Relaxed structures: amorphous Ni50Ta38B12

A learned potential made each cell by melting and quenching, and DFT then relaxed it at 0 K.

A cell of the glass, with its volume free (12 B, 50 Ni and 38 Ta atoms), relaxed in r2SCAN:
100
Lattice="10.888 0 0 0 10.888 0 0 0 10.888" pbc="T T T"
Ni 1.379 1.232 0.141
Ta 3.582 10.374 0.097
Ta 8.999 8.752 0.409
Ni 10.753 6.954 0.48
Ta 0.252 3.539 0.556
Ni 0.522 9.39 0.564
Ni 4.067 4.46 0.709
Ta 9.774 0.734 0.837
Ni 5.682 1.152 0.905
Ni 2.295 7.845 0.989
Ni 1.803 5.45 1.127
Ta 6.387 3.645 1.207
Ni 5.627 6.267 1.209
Ta 8.386 5.924 1.393
B 7.704 1.609 1.554
Ta 3.288 2.126 1.628
Ni 4.452 8.299 1.571
Ni 6.739 8.307 1.714
Ni 8.931 3.266 1.858
Ni 7.567 10.52 2.06
Ta 1.908 10.475 2.343
Ni 10.701 5.105 2.37
Ni 0.574 1.842 2.508
Ni 10.205 10.053 2.657
Ta 3.529 6.137 2.815
Ta 0.47 7.625 2.801
Ta 4.766 10.372 2.764
Ni 4.564 3.835 3.126
Ni 2.025 3.859 3.094
Ni 6.707 6.544 3.284
Ni 8.916 1.312 3.369
Ta 6.281 1.652 3.444
Ta 8.572 8.381 3.379
Ni 2.865 8.518 3.364
Ni 9.075 5.846 3.827
Ta 7.129 4.233 3.972
Ni 6.658 9.527 4.148
Ta 3.377 1.661 4.268
Ta 10.096 3.446 4.257
Ni 4.968 7.954 4.283
Ni 0.922 5.596 4.509
Ta 0.476 0.376 4.611
B 10.38 9.236 4.607
Ni 5.165 5.586 4.843
B 5.126 3.13 4.968
Ni 1.327 8.444 5.09
Ni 1.3 2.793 5.235
Ni 2.992 6.842 5.248
B 9.447 1.38 5.271
Ni 7.785 2.243 5.524
Ta 3.337 10.122 5.501
Ni 5.824 0.396 5.59
Ta 3.198 4.368 5.568
Ta 10.01 7.244 5.604
Ta 7.204 6.948 5.683
Ta 8.498 10.147 5.859
Ni 8.754 4.78 5.976
B 2.016 1.065 6.274
Ni 5.917 8.97 6.347
Ta 6.091 4.143 6.859
Ta 4.405 1.818 6.976
Ta 0.51 4.588 6.965
Ta 0.448 9.763 6.985
B 2.132 2.684 7.149
Ni 2.842 8.389 7.085
Ta 10.643 1.707 7.187
B 2.482 6.069 7.269
Ta 4.73 6.679 7.318
Ni 0.913 7.205 7.338
B 9.366 8.583 7.461
Ni 6.992 2.007 7.698
Ni 9.645 6.345 7.831
Ni 8.943 3.551 7.897
Ni 6.712 10.678 7.891
Ni 7.508 5.701 7.962
Ta 4.575 9.599 8.336
Ta 3.432 4.334 8.416
Ta 7.313 8.136 8.49
Ta 2.372 0.697 8.558
Ta 8.975 10.504 8.811
B 7.28 3.809 8.925
Ni 1.349 3.001 9.101
B 10.45 3.929 9.081
Ni 10.394 8.229 9.17
Ni 5.478 3.12 9.321
Ni 5.099 0.853 9.404
Ta 2.071 8.484 9.437
Ta 0.832 5.767 9.507
Ni 0.377 10.585 9.477
Ni 10.043 1.98 9.617
Ta 5.934 5.556 9.816
Ni 8.686 6.568 9.976
Ta 7.604 1.79 10.145
Ni 4.971 7.947 10.093
Ni 3.427 2.367 10.175
Ni 3.32 6.256 10.239
Ni 8.766 4.118 10.324
B 2.375 4.22 10.505
Ta 6.546 9.964 10.607
B 6.952 7.516 10.781

A cell of the glass, with its volume free (12 B, 50 Ni and 38 Ta atoms), relaxed in r2SCAN:
100
Lattice="10.8756 0 0 0 10.8756 0 0 0 10.8756" pbc="T T T"
Ni 4.515 4.648 0.325
Ta 10.346 7.914 0.35
Ni 5.659 0.093 0.528
Ni 6.325 2.568 0.589
Ta 3.855 2.112 0.69
Ni 10.464 3.749 0.713
Ni 2.225 4.112 0.695
Ta 7.031 4.907 0.796
Ni 9.322 5.708 0.8
Ni 1.885 9.314 0.764
Ni 8.068 1.014 1.017
Ni 1.03 1.954 1.094
B 3.697 10.581 1.204
B 9.74 2.034 1.414
Ta 5.348 7.023 1.382
Ta 10.539 10.63 1.462
B 2.18 0.425 1.555
Ta 7.475 9.478 1.644
Ni 2.846 7.502 2.065
Ni 8.208 3.16 2.166
Ta 0.882 5.687 2.17
Ni 4.967 9.373 2.33
Ni 3.559 5.253 2.438
B 9.486 6.994 2.373
Ni 0.514 8.215 2.54
Ni 4.822 3.142 2.713
Ta 6.193 1.056 2.888
Ni 3.704 0.897 3.025
Ni 10.567 3.025 3.042
Ni 6.078 5.212 3.135
Ta 2.255 3.02 3.186
Ni 9.344 9.138 3.196
Ni 0.994 0.747 3.29
Ni 8.916 5.178 3.304
Ta 2.518 9.56 3.294
Ta 8.961 1.001 3.518
Ta 7.366 7.259 3.744
Ta 4.274 7.142 4.117
B 2.506 5.193 4.164
Ni 6.692 3.172 4.285
Ni 10.054 7.175 4.317
Ni 7.319 9.84 4.298
Ni 1.708 7.088 4.376
Ni 4.328 4.487 4.706
Ta 0.276 4.819 4.726
B 7.389 4.951 4.687
Ni 0.673 9.261 4.843
Ta 4.897 10.127 4.844
Ni 2.465 0.554 5.219
Ni 9.036 3.259 5.173
Ta 0.205 1.747 5.349
Ni 7.422 1.181 5.411
Ta 4.67 2.019 5.37
Ni 2.308 3.293 5.671
Ni 6.036 8.202 5.723
Ta 9.524 10.198 5.736
Ni 8.345 8.179 5.907
Ta 3.055 8.591 6.132
Ta 8.748 5.795 6.248
Ta 5.864 5.833 6.28
Ta 2.755 5.69 6.516
Ta 0.274 7.317 6.601
Ta 7.249 3.161 6.985
Ni 3.839 0.248 7.115
Ni 4.419 3.799 7.118
Ta 6.803 10.357 7.114
Ta 0.091 4.181 7.308
Ta 1.101 10.131 7.402
Ni 1.543 1.745 7.452
Ta 9.495 1.473 7.634
B 5.463 1.694 7.653
B 2.435 3.555 7.671
Ni 7.125 7.596 7.918
Ni 4.95 8.714 7.888
B 1.272 6.028 8.407
Ta 9.228 8.945 8.363
B 3.22 9.586 8.424
Ni 7.222 5.271 8.549
Ni 2.871 7.442 8.482
Ni 3.508 2.299 8.799
B 0.418 0.865 8.892
Ta 9.583 6.032 9.006
Ni 0.618 7.81 9.039
Ni 4.909 0.299 9.126
Ni 2.858 4.869 9.094
Ta 5.566 3.486 9.306
Ta 5.096 6.411 9.308
Ta 7.293 1.067 9.475
Ni 6.631 9.487 9.529
Ta 1.022 3.009 9.641
B 2.032 9.025 9.579
Ta 8.697 3.478 9.674
Ni 0.203 9.988 9.903
Ta 2.409 0.368 9.986
Ni 10.012 1.341 10.346
Ni 0.755 5.666 10.392
Ta 7.556 7.431 10.528
Ta 4.279 8.932 10.479
Ni 8.78 10.025 10.517
Ni 2.995 6.55 10.867

A cell of the glass, with its volume free (12 B, 50 Ni and 38 Ta atoms), relaxed in r2SCAN:
100
Lattice="10.8758 0 0 0 10.8758 0 0 0 10.8758" pbc="T T T"
Ni 8.105 7.766 0.111
B 6.625 0.606 0.404
Ni 1.333 10.437 0.599
Ni 8.108 9.995 0.818
Ta 8.597 1.641 0.948
Ni 10.26 8.631 0.877
Ta 2.895 3.677 0.988
Ni 5.293 4.591 1.048
Ta 3.43 6.668 0.971
Ni 3.561 9.323 0.994
Ni 9.75 4.832 1.237
Ni 1.047 6.167 1.166
Ni 3.088 1.033 1.27
Ta 0.697 1.827 1.392
Ni 7.71 3.775 1.663
Ni 5.829 6.833 1.778
B 7.108 8.463 1.839
Ta 5.402 2.184 1.888
B 5.349 8.854 2.131
Ta 1.47 8.601 2.285
Ni 8.136 6.423 2.38
Ta 9.975 10.789 2.735
Ni 9.718 2.719 2.816
Ni 10.396 6.859 2.794
Ta 6.782 10.641 2.818
Ta 0.855 4.394 2.866
Ni 8.802 8.648 3.059
Ta 4.026 10.584 3.125
Ni 1.53 0.157 3.192
Ni 3.949 7.915 3.201
Ta 3.86 5.123 3.385
Ni 7.518 2.062 3.515
Ta 6.599 4.712 3.53
Ni 1.888 6.727 3.744
B 0.358 1.836 3.771
Ta 2.685 2.482 3.791
Ni 9.067 4.569 3.859
Ta 6.499 7.838 4.052
Ni 5.273 2.288 4.373
Ni 0.17 8.953 4.372
Ni 8.476 10.612 4.664
Ni 2.476 9.319 4.751
Ta 10.593 6.023 5.051
Ni 0.362 3.358 5.173
Ta 9.191 2.024 5.309
Ni 2.125 4.903 5.34
Ni 4.881 9.493 5.299
Ni 8.054 6.092 5.433
Ni 5.706 5.669 5.521
Ta 0.859 0.446 5.634
B 6.82 9.701 5.56
Ni 6.966 3.351 5.692
Ta 3.811 7.296 5.747
Ta 9.043 8.532 5.717
Ta 3.853 0.92 5.88
Ni 6.879 0.794 6.152
B 1.993 2.678 6.168
Ta 4.144 3.908 6.235
Ni 1.414 7.285 6.152
Ni 9.283 4.259 6.457
Ta 6.652 7.707 6.857
Ni 9.411 0.119 6.979
Ni 0.215 9.099 7.02
Ni 2.836 9.653 7.11
B 7.658 9.936 7.107
Ni 10.819 2.327 7.453
Ta 0.727 4.79 7.545
B 4.992 6.131 7.511
Ni 9.623 6.606 7.455
Ni 2.944 5.819 7.598
Ni 2.369 1.425 7.724
Ni 8.175 2.396 7.691
Ta 6.911 4.828 7.697
Ta 5.425 2.063 7.907
Ta 5.451 9.996 7.873
Ni 0.989 7.382 8.397
Ta 0.472 0.024 8.7
Ni 2.601 3.541 8.695
Ta 8.826 8.811 8.794
B 1.9 9.097 8.76
B 8.279 6.488 8.956
Ta 3.784 7.736 9.018
Ta 7.823 0.441 9.138
Ta 9.173 4.248 9.051
Ni 6.405 7.242 9.176
Ta 4.599 4.824 9.397
Ta 3.336 10.645 9.709
B 5.589 0.593 9.81
Ni 10.071 1.992 9.796
Ni 2.09 5.772 9.856
Ni 1.799 1.763 10.065
Ta 6.746 2.847 10.14
Ta 10.324 6.621 10.17
Ni 4.243 2.195 10.294
Ta 0.555 3.987 10.444
Ni 1.614 8.195 10.563
B 5.272 6.714 10.663
Ni 10.028 10.683 10.699
Ta 5.838 9.269 10.75
Ta 7.365 5.512 10.872

A cell of the glass, with its volume free (12 B, 50 Ni and 38 Ta atoms), relaxed in r2SCAN:
100
Lattice="10.8738 0 0 0 10.8738 0 0 0 10.8738" pbc="T T T"
Ta 0.931 4.938 0.101
Ta 5.276 7.852 0.151
Ni 3.178 6.2 0.305
B 4.021 10.1 0.315
Ni 8.6 0.081 0.519
Ni 6.458 3.573 0.535
Ta 1.743 10.703 0.595
Ni 2.913 8.531 0.897
Ta 3.716 1.571 1.305
B 10.058 3.934 1.262
Ni 3.084 4.101 1.322
Ni 8.221 7.02 1.32
Ni 5.452 5.508 1.4
Ni 8.88 2.351 1.454
Ni 8.229 4.733 1.457
Ni 1.058 7.201 1.463
Ni 7.129 9.385 1.512
Ta 9.903 8.765 1.701
Ta 6.635 1.24 1.807
Ni 10.664 0.295 1.859
Ta 1.014 2.658 1.994
Ni 5.024 3.263 2.414
Ni 10.235 5.7 2.434
Ni 3.892 7.083 2.521
Ta 4.739 9.794 2.454
Ta 6.445 7.386 2.838
Ni 8.798 0.665 3.143
Ni 2.204 0.47 3.231
Ni 7.072 3.581 3.16
B 0.14 7.411 3.335
Ta 1.701 5.332 3.356
Ta 2.134 8.716 3.354
Ni 4.601 1.175 3.599
Ni 3.012 3.137 3.626
Ta 9.553 3.365 3.658
Ni 8.049 5.571 3.736
Ni 9.027 7.642 3.827
Ni 0.065 1.241 3.998
Ta 5.158 5.31 4.042
Ta 7.451 9.764 4.016
Ni 6.982 1.629 4.413
B 3.556 10.383 4.455
Ta 10.498 9.67 4.578
Ni 3.114 6.592 4.843
Ta 4.779 8.315 4.973
B 3.187 4.473 5.249
Ni 0.907 7.381 5.198
Ta 4.99 2.933 5.39
Ta 1.061 3.018 5.367
Ta 10.161 5.527 5.426
Ni 3.059 1.353 5.5
Ta 5.51 0.121 5.709
Ta 7.578 4.076 5.742
Ta 7.183 6.904 5.753
Ta 8.97 1.311 5.852
Ni 0.998 0.389 6.03
B 6.658 9.116 6.101
B 9.775 3.413 6.221
Ni 1.778 5.346 6.34
Ni 9.643 7.736 6.327
Ni 8.565 9.801 6.303
Ni 3.065 9.919 6.376
Ta 4.676 5.586 6.845
Ni 0.767 9.011 6.862
B 10.296 10.524 7.049
Ta 2.679 7.596 7.132
Ni 3.178 3.459 7.237
B 1.886 1.907 7.369
Ni 10.739 1.769 7.677
Ni 7.703 8.286 7.789
Ni 6.832 10.662 7.776
Ta 4.001 0.958 7.893
Ta 6.402 2.339 7.876
Ni 0.362 6.674 7.854
Ta 5.24 8.795 7.869
Ni 6.718 4.902 8.009
Ni 8.739 3.172 8.07
Ta 0.355 4.118 8.107
Ta 8.827 6.059 8.271
Ni 9.973 8.744 8.482
Ta 1.344 10.788 8.601
Ta 8.899 0.283 8.842
B 6.332 6.878 8.766
Ni 2.39 5.371 8.863
Ni 4.095 6.991 9.081
Ni 3.399 9.445 9.384
B 7.374 3.928 9.602
Ta 2.328 2.526 9.733
Ta 4.769 4.632 9.81
Ta 1.45 7.819 9.841
B 3.538 0.517 10.084
Ni 7.725 2.044 10.147
Ni 5.026 2.135 10.071
Ta 7.994 8.52 10.148
Ni 9.327 4.301 10.214
Ta 5.985 10.687 10.227
Ni 7.17 5.859 10.337
Ni 10.051 6.92 10.408
Ni 10.531 9.86 10.443
Ta 10.513 1.965 10.477

A cell of the glass, with its volume free (12 B, 50 Ni and 38 Ta atoms), relaxed in r2SCAN:
100
Lattice="10.872 0 0 0 10.872 0 0 0 10.872" pbc="T T T"
Ta 8.609 2.298 0.228
Ni 10.522 4.145 0.182
Ta 0.653 1.535 0.293
Ni 10.737 8.227 0.367
Ni 4.661 8.638 0.427
Ni 2.174 8.2 0.619
Ni 7.015 7.176 0.656
Ni 6.778 9.573 0.682
Ta 3.011 10.532 0.885
B 7.888 0.294 1.045
Ta 5.81 1.219 1.133
Ta 1.938 3.951 1.122
Ni 0.932 6.217 1.247
Ni 4.624 6.286 1.21
Ta 9.244 6.436 1.398
Ni 0.569 10.141 1.419
Ni 8.56 4.204 1.605
Ta 8.917 9.115 1.887
Ni 9.633 0.708 1.992
B 6.751 3.172 2.16
Ni 6.664 5.359 2.156
Ni 3.303 1.72 2.285
Ta 4.539 3.903 2.271
Ni 10.631 2.886 2.428
Ni 3.564 8.238 2.544
Ni 5.124 10.196 2.549
Ta 6.181 8.021 2.86
Ta 0.73 8.129 2.999
Ta 1.2 0.825 3.321
Ta 2.558 5.921 3.314
Ta 7.492 0.248 3.481
B 9.292 7.511 3.549
Ni 1.89 3.43 3.565
Ta 10.48 5.29 3.668
Ni 4.969 6.108 3.733
B 9.91 1.376 3.772
Ta 8.427 3.107 3.771
Ni 3.277 10.553 3.768
Ta 5.108 1.56 4.122
Ni 7.809 6.106 4.103
Ni 6.229 4.024 4.203
Ta 9.924 9.967 4.438
Ni 7.857 8.635 4.635
Ni 3.858 3.987 4.686
Ta 3.589 8.345 5.005
Ni 1.42 9.822 5.128
Ni 5.8 9.934 5.134
B 9.043 1.236 5.195
Ta 0.003 3.042 5.256
Ni 1.33 7.253 5.34
Ni 9.655 7.094 5.444
Ni 1.665 4.883 5.506
B 5.878 5.441 5.523
Ni 7.06 1.989 5.583
Ni 5.88 7.4 5.576
Ta 2.698 2.021 5.654
Ni 3.917 5.948 5.896
Ni 3.722 10.708 6.114
B 10.557 5.35 6.155
Ni 5.407 3.584 6.441
Ta 8.127 4.871 6.36
Ta 8.017 10.64 6.63
Ta 0.161 0.636 6.781
Ni 9.028 2.425 6.775
Ta 7.65 7.828 7.108
Ta 10.682 8.647 7.13
Ta 5.453 1.121 7.273
Ni 3.006 7.387 7.441
Ni 2.124 9.554 7.36
B 1.387 2.542 7.479
Ni 1.027 6.065 7.488
Ta 2.859 4.413 7.675
Ta 4.975 9.094 7.71
Ni 9.612 6.38 7.774
Ta 5.597 5.674 7.969
Ta 10.465 3.877 8.359
B 9.445 10.198 8.438
Ta 7.338 2.896 8.456
Ta 2.869 0.927 8.551
Ni 4.628 3.086 8.659
B 0.652 1.624 8.81
Ni 9.518 1.338 8.886
Ni 1.131 7.748 9.158
Ni 6.336 7.906 9.372
Ta 7.247 10.817 9.361
Ta 8.001 5.403 9.5
Ni 3.083 9.28 9.475
Ta 0.665 10.163 9.509
Ni 1.836 3.108 9.564
B 5.616 1.697 9.668
Ta 8.841 8.235 9.675
Ni 1.565 5.409 9.806
Ta 3.555 6.894 9.769
Ni 4.824 10.755 9.896
Ni 10.362 6.231 9.988
Ni 3.805 4.591 10.342
B 5.742 6.158 10.292
Ni 9.409 10.522 10.683
Ni 3.779 2.142 10.788
Ta 6.092 3.851 10.829

A cell of the glass, with its volume free (12 B, 50 Ni and 38 Ta atoms), relaxed in r2SCAN:
100
Lattice="10.8754 0 0 0 10.8754 0 0 0 10.8754" pbc="T T T"
Ni 2.795 8 0.001
Ni 3.357 1.24 0.121
Ta 8.5 7.967 0.613
B 1.716 6.341 0.736
Ta 6.026 1.026 0.83
Ni 5.73 5.11 0.792
Ta 5.025 7.401 0.814
Ni 10.543 6.013 0.873
Ni 6.292 9.361 1.083
Ni 4.469 3.066 1.163
Ni 3.313 5.163 1.243
Ta 8.774 2.201 1.353
Ni 8.172 5.221 1.476
Ni 8.299 10.698 1.547
Ta 0.812 8.427 1.567
Ta 3.52 10.05 1.745
Ni 0.124 3.105 1.914
Ni 2.331 2.084 2.041
Ta 0.518 0.353 2.075
B 9.733 9.371 2.186
Ni 2.953 7.253 2.291
Ni 6.96 7.195 2.439
Ta 6.452 3.457 2.697
B 5.666 10.412 2.658
Ta 1.197 5.242 2.772
Ni 4.572 1.343 2.99
Ni 5.118 5.806 2.975
Ta 9.587 7.125 3.043
Ni 4.983 8.442 3.148
Ni 6.955 0.964 3.366
B 7.331 5.565 3.423
Ta 7.708 9.29 3.526
Ta 3.585 3.634 3.627
Ta 9.396 4.268 3.648
B 1.186 7.381 3.789
Ni 2.466 9.048 3.827
Ta 9.44 1.382 3.871
Ni 0.941 2.791 4.15
Ta 2.491 0.781 4.322
Ta 0.049 9.538 4.291
Ta 3.43 6.595 4.633
B 5.623 2.113 4.679
Ni 7.586 2.789 4.858
Ta 4.994 10.363 4.892
Ni 10.671 6.426 5.005
Ni 6.007 7.288 4.996
Ni 8.184 6.352 5.124
Ta 5.843 4.762 5.292
B 10.182 2.988 5.482
B 3.361 8.88 5.544
Ni 9.066 10.606 5.483
B 3.555 4.478 5.669
Ta 1.186 4.691 5.827
Ni 7.053 9.307 5.839
Ni 6.928 0.804 5.897
Ni 9.445 8.338 5.936
Ni 2.536 2.601 6.101
Ta 0.44 0.99 6.205
Ni 8.845 4.298 6.255
Ta 1.404 7.861 6.328
Ni 4.642 1.371 6.485
Ni 8.984 1.774 6.782
Ta 4.935 8.241 7.071
Ta 2.77 10.417 7.115
Ni 7.525 7.632 7.205
Ta 6.866 2.933 7.337
Ni 4.361 3.565 7.323
Ta 3.497 5.925 7.377
Ta 9.79 6.356 7.448
Ni 10.689 3.236 7.549
Ni 5.883 10.411 7.709
Ni 0.075 9.417 7.846
Ta 8.452 10.287 7.802
Ta 6.51 5.662 7.904
B 1.279 6.22 7.968
Ni 1.989 4.122 8.246
Ni 0.053 0.853 8.568
Ni 2.651 8.163 8.551
Ta 2.455 1.834 8.734
Ni 8.653 4.438 8.732
Ta 5.348 1.508 9.037
Ni 8.944 8.15 9.017
Ni 0.132 5.099 9.239
Ni 6.551 8.409 9.343
Ta 8.863 1.854 9.416
B 0.361 3.075 9.447
Ni 4.714 6.824 9.365
Ta 0.401 7.586 9.749
Ta 4.264 4.13 9.755
Ni 2.458 5.899 9.796
Ta 4.461 9.771 9.791
B 9.312 5.986 10.075
Ni 7.28 6.141 10.146
Ta 1.727 10.219 10.126
Ni 7.423 10.488 10.089
Ta 6.998 3.533 10.443
Ta 9.951 10.208 10.577
Ni 0.425 1.653 10.832
Ni 1.882 3.601 10.768
Ni 9.821 3.872 10.812
